Relaxed structures: KNa2NiO2

In KNa2NiO2, one Ni atom in 5 was replaced by Mn, Fe or Sn. All runs used one cell of 30 atoms, in which the atoms and the lattice relaxed.

Mn substituting for Ni in KNa2NiO2 (I4/mmm), 1 in 5, spin-polarized, relaxed in r2SCAN (doubtful: the cells may be in different spin or electronic states, so their differences needn't come from the stated change):
{"group": "I4/m", "cell": {"a": 10.412, "c": 9.112}, "sites": [["K", "2a", 0, 0, 0], ["K", "8h", 0.1033, 0.313, 0.5], ["Mn", "2b", 0, 0, 0.5], ["Na", "4d", 0, 0.5, 0.25], ["Na", "16i", 0.1016, 0.7997, 0.2502], ["Ni", "8h", 0.1016, 0.2998, 0], ["O", "4e", 0, 0, 0.3006], ["O", "16i", 0.099, 0.3005, 0.1927]]}

Mn substituting for Ni in KNa2NiO2 (I4/mmm), 1 in 5, spin-polarized, relaxed in PBEsol:
{"group": "I4/m", "cell": {"a": 10.428, "c": 9.037}, "sites": [["K", "2a", 0, 0, 0], ["K", "8h", 0.1031, 0.3109, 0.5], ["Mn", "2b", 0, 0, 0.5], ["Na", "4d", 0, 0.5, 0.25], ["Na", "16i", 0.1003, 0.8001, 0.25], ["Ni", "8h", 0.1017, 0.3002, 0], ["O", "4e", 0, 0, 0.3001], ["O", "16i", 0.1003, 0.3016, 0.1933]]}

Mn substituting for Ni in KNa2NiO2 (I4/mmm), 1 in 5, spin-polarized, relaxed in HSE06:
{"group": "I4/m", "cell": {"a": 10.43, "c": 9.238}, "sites": [["K", "2a", 0, 0, 0], ["K", "8h", 0.1038, 0.3123, 0.5], ["Mn", "2b", 0, 0, 0.5], ["Na", "4d", 0, 0.5, 0.25], ["Na", "16i", 0.1014, 0.7996, 0.2508], ["Ni", "8h", 0.1015, 0.2999, 0], ["O", "4e", 0, 0, 0.3037], ["O", "16i", 0.0992, 0.3003, 0.1906]]}

Fe substituting for Ni in KNa2NiO2 (I4/mmm), 1 in 5, spin-polarized, relaxed in r2SCAN (doubtful: the cells may be in different spin or electronic states, so their differences needn't come from the stated change):
{"group": "I4/m", "cell": {"a": 10.372, "c": 9.092}, "sites": [["Fe", "2b", 0, 0, 0.5], ["K", "2a", 0, 0, 0], ["K", "8h", 0.1006, 0.3063, 0.5], ["Na", "4d", 0, 0.5, 0.25], ["Na", "16i", 0.1012, 0.7995, 0.2501], ["Ni", "8h", 0.1004, 0.2989, 0], ["O", "4e", 0, 0, 0.3051], ["O", "16i", 0.0991, 0.2995, 0.193]]}

Fe substituting for Ni in KNa2NiO2 (I4/mmm), 1 in 5, spin-polarized, relaxed in PBEsol:
{"group": "I4/m", "cell": {"a": 10.399, "c": 9.007}, "sites": [["Fe", "2b", 0, 0, 0.5], ["K", "2a", 0, 0, 0], ["K", "8h", 0.101, 0.3048, 0.5], ["Na", "4d", 0, 0.5, 0.25], ["Na", "16i", 0.1006, 0.7995, 0.2505], ["Ni", "8h", 0.0999, 0.2993, 0], ["O", "4e", 0, 0, 0.3044], ["O", "16i", 0.0996, 0.3004, 0.1939]]}

Fe substituting for Ni in KNa2NiO2 (I4/mmm), 1 in 5, spin-polarized, relaxed in HSE06:
{"group": "I4/m", "cell": {"a": 10.398, "c": 9.208}, "sites": [["Fe", "2b", 0, 0, 0.5], ["K", "2a", 0, 0, 0], ["K", "8h", 0.1015, 0.3066, 0.5], ["Na", "4d", 0, 0.5, 0.25], ["Na", "16i", 0.1014, 0.7995, 0.251], ["Ni", "8h", 0.1002, 0.2991, 0], ["O", "4e", 0, 0, 0.3075], ["O", "16i", 0.0989, 0.2994, 0.1911]]}

Sn substituting for Ni in KNa2NiO2 (I4/mmm), 1 in 5, spin-polarized, relaxed in r2SCAN (doubtful: the cells may be in different spin or electronic states, so their differences needn't come from the stated change):
30
Lattice="-2.3371 -7.2439 -4.7102 2.3433 7.0638 -4.4461 7.0352 -2.4786 -4.6278" pbc="T T T"
Na 4.462 -2.523 -11.565
Na 7.049 0.033 -11.525
K 4.576 -4.939 -9.372
Sn 7.043 -2.392 -9.298
K 4.619 0.043 -9.261
Ni 2.327 -2.476 -9.234
Ni 7.064 2.295 -9.167
O 2.413 -7.281 -7.548
O 2.285 -2.349 -7.479
O 2.277 2.188 -7.365
O 7.084 2.401 -7.412
O 7.015 -2.338 -7.283
Na 2.356 -4.834 -7.064
Na -0.003 -2.73 -6.869
Na 4.675 -2.433 -6.942
Na 2.546 -0.079 -6.884
Na 7.082 -0.035 -6.862
Na 4.672 2.276 -6.901
O 0.084 -4.992 -6.457
O 4.647 -4.805 -6.479
O 4.765 -0.046 -6.359
O 4.584 4.598 -6.276
O -0.031 -1.881 -4.832
Ni -0.031 -4.955 -4.688
K 2.363 -2.586 -4.737
K 2.484 2.515 -4.681
Ni 4.715 -0.065 -4.599
Na -0.034 -2.362 -2.593
Na 2.343 -0.02 -2.346
K 0 -0.02 -0.121

Sn substituting for Ni in KNa2NiO2 (I4/mmm), 1 in 5, spin-polarized, relaxed in PBEsol:
30
Lattice="-2.337 -7.2581 -4.6781 2.336 7.0736 -4.406 7.052 -2.4952 -4.5866" pbc="T T T"
Na 4.47 -2.54 -11.451
Na 7.045 0.002 -11.451
K 4.607 -4.929 -9.295
Ni 2.326 -2.501 -9.16
Sn 7.063 -2.376 -9.228
K 4.617 0.013 -9.175
Ni 7.053 2.278 -9.091
O 2.403 -7.298 -7.476
O 2.322 -2.378 -7.414
O 2.275 2.182 -7.314
O 7.081 2.389 -7.344
O 7.033 -2.341 -7.206
Na 2.373 -4.853 -6.996
Na 4.688 -2.453 -6.891
Na 4.69 2.267 -6.857
Na -0.001 -2.728 -6.841
Na 2.538 -0.096 -6.813
Na 7.081 -0.047 -6.779
O 0.09 -4.998 -6.403
O 4.671 -4.844 -6.436
O 4.763 -0.046 -6.303
O 4.578 4.582 -6.226
O -0.028 -1.853 -4.817
Ni -0.028 -4.984 -4.654
K 2.347 -2.581 -4.691
K 2.48 2.519 -4.654
Ni 4.733 -0.071 -4.55
Na -0.038 -2.352 -2.568
Na 2.347 -0.019 -2.334
K -0.003 -0.048 -0.116

Sn substituting for Ni in KNa2NiO2 (I4/mmm), 1 in 5, spin-polarized, relaxed in HSE06 (doubtful: it relaxed to a cell whose proportions differ from the given one's by over 8%):
30
Lattice="-2.2631 -7.0582 -5.1345 2.2866 6.8768 -4.8463 6.8896 -2.4305 -5.0591" pbc="T T T"
Na 4.321 -2.49 -12.621
Na 6.892 0.06 -12.585
K 4.475 -4.877 -10.475
K 4.446 0.103 -10.461
Sn 6.907 -2.292 -10.098
Ni 2.34 -2.424 -9.925
Ni 6.895 2.195 -9.812
O 2.357 -7.099 -8.254
O 2.269 -2.324 -8.155
O 6.871 -2.32 -8.083
O 2.224 2.158 -8.02
O 6.932 2.291 -8.042
Na 2.305 -4.709 -7.756
Na 4.601 -2.405 -7.618
Na 4.585 2.173 -7.563
Na 2.559 -0.083 -7.534
Na 6.923 -0.081 -7.505
Na 0.02 -2.693 -7.406
O 0.116 -4.957 -6.724
O 4.551 -4.705 -6.739
O 4.694 -0.099 -6.659
O 4.461 4.471 -6.556
K 2.402 -2.551 -5.456
K 2.429 2.626 -5.447
O 0.015 -1.818 -5.286
Ni -0.029 -4.815 -4.952
Ni 4.597 -0.085 -4.894
Na 0.04 -2.288 -2.965
Na 2.279 0.011 -2.627
K 0.02 -0.06 -0.408
